Relaxed surfaces of Cu2CdGeTe4 (I-4)

Miller indices refer to the conventional cell with roughly a = 6.1 Å, c = 12.2 Å. A slab's termination, or an adsorbate's site, needn't be the most stable one. Unless it was free, the lattice is the bulk crystal's, which may come from another functional.

A (101) slab (3 Cd, 6 Cu, 3 Ge and 12 Te atoms), relaxed in r2SCAN+rVV10 with the first 10 atoms held:
24
Lattice="6.0905 0 0 -3.0452 6.8119 0 0 0 30.1421" pbc="T T F"
Te 1.44 6.028 12.056
Cu 3.045 4.089 12.638
Te 1.658 2.053 13.414
Cu 3.045 0.003 14
Te -1.44 4.788 14.538
Ge 0 2.728 15.362
Te 4.433 0.765 15.991
Cd 3.045 5.453 16.724
Te 1.44 3.306 17.504
Cu 3.045 1.366 18.086
Te 1.099 4.653 7.646
Cu 3.013 5.99 8.314
Cu 2.662 3.209 8.906
Te 1.717 0.75 9.009
Ge 0.004 5.45 9.91
Te 4.439 3.487 10.588
Cd 0.053 1.321 11.24
Te -1.376 6.124 18.839
Cu 0.082 4.129 19.529
Te 4.705 2.061 19.912
Ge 3.044 6.774 20.81
Te 1.365 4.938 21.556
Cd 2.629 2.487 21.663
Te 1.194 0.573 22.964

A (112) slab (3 Cd, 6 Cu, 3 Ge and 12 Te atoms), relaxed in r2SCAN+rVV10 with the first 8 atoms held:
24
Lattice="7.4616 0 0 0 8.6132 0 0 0 22.3904" pbc="T T F"
Te 4.959 4.153 10.745
Te 1.375 6.497 10.707
Te 4.916 0.154 10.807
Te 1.197 2.116 10.958
Cu 2.49 0 11.683
Cu 6.221 2.153 11.683
Ge 2.49 4.307 11.683
Cd 6.221 6.46 11.683
Te 3.926 2.175 7.112
Te 7.327 4.523 7.33
Te 3.689 6.46 7.265
Te 7.417 8.479 7.258
Cd 1.271 2.254 8.096
Cu 1.269 6.464 8.146
Cu 4.932 4.351 8.15
Ge 4.951 8.596 8.16
Te 6.407 2.061 14.271
Te 2.243 8.4 14.251
Te 2.433 4.418 14.367
Te 6.2 6.478 14.54
Cd 3.731 2.01 14.604
Cu 7.415 4.312 14.6
Cu 3.754 6.5 14.649
Ge 7.445 8.601 15.717

A (102) slab (5 Cd, 10 Cu, 5 Ge and 20 Te atoms), relaxed in r2SCAN+rVV10 with the first 8 atoms held:
40
Lattice="6.0905 0 0 0 17.2304 0 0 0 23.2182" pbc="T T F"
Te 1.605 0.062 11.498
Cu 3.045 2.155 11.628
Cu 3.045 6.462 11.628
Cd 3.045 10.77 11.628
Te 1.387 13.017 11.604
Ge 3.045 15.078 11.628
Te 1.658 4.285 11.721
Te 1.44 8.486 11.689
Te 1.676 4.262 7.018
Te 1.368 12.714 7.092
Ge 3.193 2.037 7.187
Te 1.206 0.26 7.273
Te 1.397 8.56 7.336
Cd 2.447 15.089 7.835
Cu 2.59 6.409 7.867
Cu 2.57 10.707 7.971
Cd 0.129 4.245 9.315
Te 4.662 10.875 9.344
Cu 0.166 12.94 9.31
Cu 6.061 0.003 9.52
Te 4.465 6.489 9.502
Ge 6.049 8.61 9.468
Te 4.703 15.028 9.529
Te 4.49 2.028 9.557
Te 4.674 6.574 13.646
Te 4.515 2.111 13.719
Ge 6.021 4.28 13.74
Cu 6.069 12.877 13.74
Cu 0.073 8.685 13.844
Te 4.542 14.949 13.839
Te 4.678 10.759 13.863
Cd 0.3 17.171 14.052
Cu 2.611 2.211 15.332
Cd 2.53 6.557 15.392
Cu 2.578 15.036 15.407
Te 1.394 12.902 15.871
Te 1.208 4.193 16.008
Te 1.331 8.927 16.056
Ge 3.121 10.914 16.081
Te 1.906 0.017 16.28

A (114) slab (5 Cd, 10 Cu, 5 Ge and 20 Te atoms), relaxed in r2SCAN+rVV10 with the first 16 atoms held:
40
Lattice="8.6132 0 0 4.3066 10.5506 0 0 0 25.7626" pbc="T T F"
Te 10.729 6.309 10.933
Cd 2.153 3.517 10.982
Cu 6.46 3.517 10.982
Te 6.497 6.058 11.111
Ge 4.307 7.035 12.226
Cu 8.613 7.035 12.226
Te 8.459 9.614 12.208
Te 4.46 9.675 12.164
Te 6.423 2.793 13.421
Cu 2.153 0.002 13.469
Cd 6.46 0.002 13.469
Te 2.191 2.542 13.598
Cu 4.307 3.519 14.713
Ge 8.613 3.519 14.713
Te 4.153 6.098 14.695
Te 8.767 6.159 14.652
Te 4.164 6.187 6.961
Te 8.767 6.016 7.492
Ge 7.386 3.904 7.985
Cu 5.024 4.129 7.996
Te 6.483 9.963 8.323
Cd 6.3 7.178 8.437
Te 10.833 9.566 8.37
Cu 10.925 7.005 8.505
Cu 4.289 10.339 9.678
Ge 8.69 10.361 9.667
Te 8.49 2.401 9.839
Te 4.448 2.484 9.802
Te 6.663 9.749 15.9
Cd 6.479 6.918 16.123
Cu 10.706 6.921 16.113
Te 10.783 9.54 16.085
Cu 0.081 0.081 16.448
Te 8.613 2.503 17.134
Te 4.592 2.715 17.141
Ge 8.684 10.496 17.608
Cd 2.279 4.07 17.669
Cu 6.664 3.945 17.813
Te 10.048 6.489 18.598
Te 7.226 6.145 18.748

A (125) slab (6 Cd, 12 Cu, 6 Ge and 24 Te atoms), relaxed in r2SCAN+rVV10 with the first 19 atoms held:
48
Lattice="11.3957 0 0 3.2581 10.9201 0 0 0 25.0784" pbc="T T F"
Te 7.269 4.764 10.623
Cu 12.214 9.102 10.823
Te 9.848 8.172 10.908
Cu 11.399 1.701 11.277
Te 9.069 0.617 11.549
Cd 2.446 5.219 11.731
Te 11.271 4.17 12.027
Ge 4.889 8.738 12.185
Te 2.386 7.919 12.44
Cu 4.073 1.337 12.639
Te 1.707 0.407 12.724
Cu 6.516 4.856 13.093
Te 4.187 3.772 13.365
Cd 8.959 8.375 13.547
Te 6.389 7.325 13.843
Ge 8.144 0.973 14.001
Te 5.641 0.155 14.256
Te 8.22 3.562 14.541
Cu 10.586 4.492 14.455
Te 8.556 1.226 7.337
Te 10.143 5.373 7.771
Cu 10.341 2.851 7.931
Ge 3.594 2.255 8.183
Te 12.393 9.474 8.155
Cu 12.312 4.338 8.363
Cd 3.563 9.938 8.809
Te 1.005 1.705 8.883
Te 3.292 4.847 9.006
Cu 5.437 5.998 9.499
Te 5.737 8.455 9.665
Cd 7.472 2.098 9.754
Cu 7.966 9.547 10.032
Te 4.885 1.097 10.243
Ge 9.753 5.591 10.331
Cu 12.866 8.054 14.889
Te 10.611 6.911 15.262
Cd 0.769 0.524 15.381
Te 12.765 10.506 15.744
Ge 3.096 4.243 15.753
Te 12.096 3.285 16.062
Cu 5.409 7.59 16.228
Cu 4.26 0.585 16.33
Te 3.03 6.757 16.497
Ge 7.768 8.353 16.618
Cd 6.722 4.149 16.778
Te 5.642 10.073 17.256
Te 4.405 2.826 17.522
Te 6.761 6.483 18.211

A (111) slab (6 Cd, 12 Cu, 6 Ge and 24 Te atoms), relaxed in r2SCAN+rVV10 with the first 19 atoms held:
48
Lattice="8.6132 0 0 -4.3066 12.9251 0 0 0 26.1056" pbc="T T F"
Cu 0 7.18 10.795
Ge 4.307 7.18 10.795
Te -0.154 2.095 11.321
Te 4.46 2.12 11.251
Cd 2.153 3.59 11.81
Cu 6.46 3.59 11.81
Te -2.191 11.586 12.189
Te 2.191 11.484 12.479
Cu 0 0 12.825
Ge 4.307 0 12.825
Te 0.154 7.865 13.281
Te 4.153 7.84 13.351
Cd -2.153 9.335 13.84
Cu 2.153 9.335 13.84
Te 6.423 4.406 14.219
Te 2.191 4.304 14.509
Ge 0 5.745 14.855
Cu 4.307 5.745 14.855
Te 0.154 0.685 15.311
Te 4.096 3.12 6.963
Te 0.179 3.307 7.262
Te 6.467 0.009 8.077
Cd 6.275 4.16 8.158
Cu 2.307 4.236 8.254
Te -2.085 12.745 8.311
Ge 0.056 1.22 8.812
Cu 4.297 1.309 8.766
Te -0.164 9.152 9.22
Te 4.476 9.257 9.244
Cd 2.061 10.676 9.746
Cu -2.08 10.677 9.801
Te 2.104 5.855 10.113
Te 6.505 5.745 10.432
Te 4.171 0.784 15.354
Cu 2.104 2.187 15.908
Cd 6.545 2.242 16.039
Te 2.206 10.27 16.262
Cu -0.049 11.375 16.252
Te -2.182 10.103 16.577
Cu -2.192 7.725 17.281
Cd 2.232 7.741 17.259
Ge 4.316 11.742 17.275
Te 4.463 6.19 17.376
Te -0.136 6.289 17.449
Cu -0.074 3.857 18.247
Te 2.119 2.61 18.401
Te 6.377 2.67 18.773
Ge 4.158 4.161 19.162

A (213) slab (5 Cd, 10 Cu, 5 Ge and 20 Te atoms), relaxed in r2SCAN+rVV10 with the first 14 atoms held:
40
Lattice="7.4616 0 0 2.4857 13.39 0 0 0 25.27" pbc="T T F"
Ge 4.976 7.387 10.728
Te 7.401 11.921 11.053
Cd 8.707 9.465 11.293
Te 1.197 0.385 11.715
Cu 4.976 11.543 11.859
Te 4.959 2.406 12.044
Cu 6.221 0.23 12.424
Te 1.375 4.678 12.623
Ge 2.49 2.308 12.99
Te 4.916 6.842 13.315
Cd 6.221 4.386 13.555
Te 8.659 8.696 13.977
Cu 2.49 6.463 14.121
Te 4.959 10.717 14.307
Te 6.358 11.15 6.866
Te 2.571 12.753 7.518
Te 4.031 1.686 8.075
Cu 4.238 11.052 8.226
Ge 7.601 12.74 8.517
Cu 6.125 9.472 8.673
Te 7.4 3.738 8.826
Cd 1.38 1.39 9.027
Te 3.753 5.647 9.22
Cu 5.028 3.441 9.67
Te 7.391 7.536 9.712
Cu 1.42 5.292 10.138
Te 3.887 9.787 10.352
Cu 6.223 8.494 14.809
Te 8.851 13.023 14.902
Ge 2.49 10.639 15.294
Cd 6.179 12.839 15.445
Te 2.468 1.881 15.651
Cu 7.461 1.656 15.852
Te 6.234 3.762 16.315
Cu 3.783 3.854 16.418
Te 2.341 5.828 16.619
Te 6.526 8.014 17.304
Cd 3.812 8.006 17.457
Te 2.542 10.424 17.808
Ge 7.449 5.594 17.97

A (110) slab (3 Cd, 6 Cu, 3 Ge and 12 Te atoms), relaxed in r2SCAN+rVV10 with the first 8 atoms held:
24
Lattice="7.4616 0 0 -2.4902 7.0338 0 0 0 25.3378" pbc="T T F"
Cu 3.731 0 11.534
Te 3.601 2.54 11.497
Cd -1.245 3.517 11.534
Te -1.197 6.308 11.571
Te 2.546 6.157 13.534
Cu 0 0 13.687
Ge 2.486 3.517 13.687
Te 0.017 2.579 13.841
Te 3.567 2.983 6.919
Te -1.446 6.085 7.265
Cd 3.434 0.455 7.788
Cu 5.735 3.65 7.899
Te 0.111 2.66 9.224
Cu 2.627 3.443 9.241
Ge 7.426 0.019 9.4
Te 2.502 6.039 9.554
Te 3.801 2.785 15.849
Cu -1.216 3.575 15.845
Te -1.375 6.114 15.792
Cd 1.307 6.976 15.931
Cu 2.131 3.897 17.405
Ge -0.031 0.192 17.884
Te -0.07 2.801 18.002
Te 2.544 6.211 18.33

A (323) slab (7 Cd, 14 Cu, 7 Ge and 28 Te atoms), relaxed in r2SCAN+rVV10 with the first 21 atoms held:
56
Lattice="11.3957 0 0 -4.8886 12.7164 0 0 0 25.2168" pbc="T T F"
Ge 9.768 0.833 10.618
Te 6.383 4.622 10.733
Cu 5.698 2.188 11.008
Cu 1.628 3.543 11.398
Te 2.38 6.014 11.354
Te -1.554 7.54 11.636
Cd 8.953 4.898 11.788
Te 5.808 8.711 11.869
Ge 4.883 6.253 12.178
Te 1.497 10.042 12.292
Cu 0.812 7.607 12.568
Te -2.505 11.433 12.914
Cu -3.258 8.962 12.958
Te 9.845 0.243 13.196
Cd 4.067 10.317 13.348
Te 5.811 1.414 13.429
Ge -0.003 11.672 13.738
Te 1.5 2.745 13.852
Cu 0.815 0.311 14.127
Cu 8.141 1.666 14.517
Te 8.893 4.137 14.474
Te 4.244 5.312 7.238
Te -0.098 6.75 7.541
Te 7.365 8.148 7.997
Ge 2.487 3.698 8.21
Cu 0.299 4.494 8.44
Te 3.358 9.716 8.504
Cu 6.168 6.075 8.691
Cd 2.515 7.115 8.674
Te -0.611 10.615 8.656
Ge -1.629 8.231 9.076
Te 6.343 11.984 9.129
Cu 5.722 9.509 9.43
Te 7.339 0.756 9.623
Cu 1.66 11.006 9.89
Te 3.34 2.088 10.117
Cd -2.445 12.09 10.145
Te -0.71 3.284 10.364
Te 4.933 5.552 14.748
Cd 4.025 2.833 15.064
Cu 7.367 5.924 15.146
Te 0.915 6.899 15.055
Ge 0.063 4.379 15.262
Cu 3.347 7.343 15.489
Te 7.835 8.319 15.452
Cd -0.932 8.762 15.94
Te 3.947 9.683 16.114
Te 0.063 11.312 16.393
Cu 2.586 11.724 16.584
Te -4.113 12.115 16.554
Cu 3.113 0.239 16.961
Te 7.679 1.41 17.104
Cd 10.342 1.295 17.272
Ge 6.402 9.683 17.327
Te 3.283 2.562 17.781
Te 0.621 3.575 17.787

A (211) slab (4 Cd, 8 Cu, 4 Ge and 16 Te atoms), relaxed in r2SCAN+rVV10 with the first 12 atoms held:
32
Lattice="7.4616 0 0 0.0046 11.3957 0 0 0 24.7518" pbc="T T F"
Cu 6.221 5.698 10.513
Te 3.783 6.384 10.752
Cu 4.976 1.629 11.177
Te 2.551 2.382 11.651
Cd 3.735 8.954 11.842
Te 1.12 9.844 12.245
Ge 2.49 4.885 12.506
Te 0.022 5.811 12.718
Cu 1.245 0.815 13.171
Te 6.269 1.501 13.41
Cu 0.005 8.141 13.835
Te 5.041 8.894 14.309
Te 2.518 4.176 7.384
Te 1.192 11.135 7.941
Ge 4.305 2.396 7.998
Cu 3.566 0.207 8.445
Te 7.303 7.262 8.762
Cu 2.02 6.072 8.983
Cd 1.205 2.316 9.095
Te 6.121 3.339 9.632
Ge 0.117 9.633 9.808
Te 5.127 10.642 10.129
Cd 6.263 4.062 14.567
Te 3.564 5.041 14.918
Ge 5.014 0.05 15.124
Cu 3.174 7.553 15.242
Te 2.571 0.936 15.391
Cu 1.972 3.338 15.905
Te 0.934 7.761 16.27
Cd 0.919 10.409 16.502
Te 7.298 3.417 17.137
Te 6.312 0.746 17.423

A (101) slab (6 Cd, 12 Cu, 6 Ge and 24 Te atoms), relaxed in r2SCAN+rVV10 with the first 22 atoms held:
48
Lattice="7.4616 0 0 -2.4902 11.1203 0 0 0 30.724" pbc="T T F"
Te -0.06 1.785 12.056
Te 2.425 7.345 12.056
Cu 4.976 1.111 12.638
Cu 0 6.671 12.638
Te 3.683 3.209 13.414
Te -1.293 8.769 13.414
Cu 1.245 2.779 14
Cu 3.731 8.339 14
Te -0.017 4.921 14.538
Te 2.468 10.481 14.538
Ge 4.976 4.447 15.362
Ge 0 10.007 15.362
Te 1.375 1.201 15.991
Te 3.861 6.761 15.991
Cd 6.221 0.555 16.724
Cd 1.245 6.115 16.724
Te 4.916 2.896 17.504
Te -0.06 8.456 17.504
Cu 2.49 2.222 18.086
Cu 4.976 7.783 18.086
Te 1.197 4.32 18.862
Te 3.683 9.88 18.862
Te 6.172 2.646 7.802
Te 1.267 8.038 7.771
Cu 6.756 0.368 8.353
Te 2.415 3.816 8.933
Cu -0.759 7.463 9.019
Te 4.875 9.232 9.029
Cu 4.105 1.972 9.059
Ge 0.041 3.384 9.922
Ge 2.389 8.857 9.87
Te 3.836 0.07 10.621
Te -1.157 5.639 10.641
Cd 3.619 4.958 11.157
Cd -1.318 10.538 11.178
Cu 6.237 3.797 19.522
Cu 1.267 9.407 19.469
Te 4.932 5.984 19.92
Te 2.492 0.458 19.966
Ge -0.016 0.119 20.766
Ge 2.468 5.497 20.823
Te 1.197 7.746 21.417
Te 6.471 2.371 21.623
Cd 3.721 2.185 21.705
Cd -1.631 7.649 21.861
Cu 3.056 8.84 22.518
Te 2.592 4.279 23.054
Te 5.1 9.963 23.139

A (305) slab (7 Cd, 14 Cu, 7 Ge and 28 Te atoms), relaxed in r2SCAN+rVV10 with the first 22 atoms held:
56
Lattice="6.0905 0 0 -3.0452 23.7905 0 0 0 25.177" pbc="T T F"
Te -1.387 11.102 10.599
Cu 0 8.972 10.7
Te 4.65 6.876 10.76
Ge 0 4.682 11.09
Te 4.433 2.627 11.253
Cd 0 0.392 11.48
Te 1.44 21.913 11.747
Cu 3.045 19.893 11.87
Te 1.658 17.732 12.159
Te 1.605 13.507 12.32
Cu 3.045 15.603 12.26
Ge 3.045 11.313 12.65
Te 1.387 9.258 12.813
Cd 3.045 7.023 13.04
Te 1.44 4.754 13.307
Cu 3.045 2.733 13.43
Te 1.658 0.573 13.719
Cu 0 22.233 13.82
Te -1.44 20.138 13.879
Ge 0 17.944 14.21
Te -1.658 15.889 14.373
Cd 0 13.654 14.6
Te 1.136 21.436 7.248
Te 1.699 17.282 7.511
Ge 3.213 15.082 7.835
Te 1.215 13.329 8.067
Cu 2.578 19.554 8.097
Cu 2.953 22.762 8.115
Te 1.292 8.59 8.494
Te 1.276 4.507 8.847
Cd 2.444 11.004 8.898
Te 1.685 0.244 9.177
Cu 2.558 6.628 9.394
Cu 2.614 2.569 9.581
Ge -0.037 21.754 9.554
Te -1.665 19.683 9.745
Cd 0.113 17.446 9.773
Te -1.603 15.265 10.215
Cu 0.004 13.278 10.336
Te 4.484 11.335 14.88
Cu 0.008 9.317 14.969
Te 4.69 7.218 15.26
Te 4.667 3.006 15.415
Cu 0.034 5.123 15.42
Cd 2.611 20.257 15.698
Ge -0.032 0.754 15.773
Cu 2.526 15.998 15.988
Te 1.276 22.618 16.03
Cu 2.476 11.554 16.372
Te 1.179 18.048 16.535
Te 1.682 13.837 16.836
Te 1.361 9.479 17.139
Cd 2.534 3.056 17.192
Ge 3.077 7.509 17.403
Te 1.349 5.515 17.578
Te 1.185 0.819 17.998
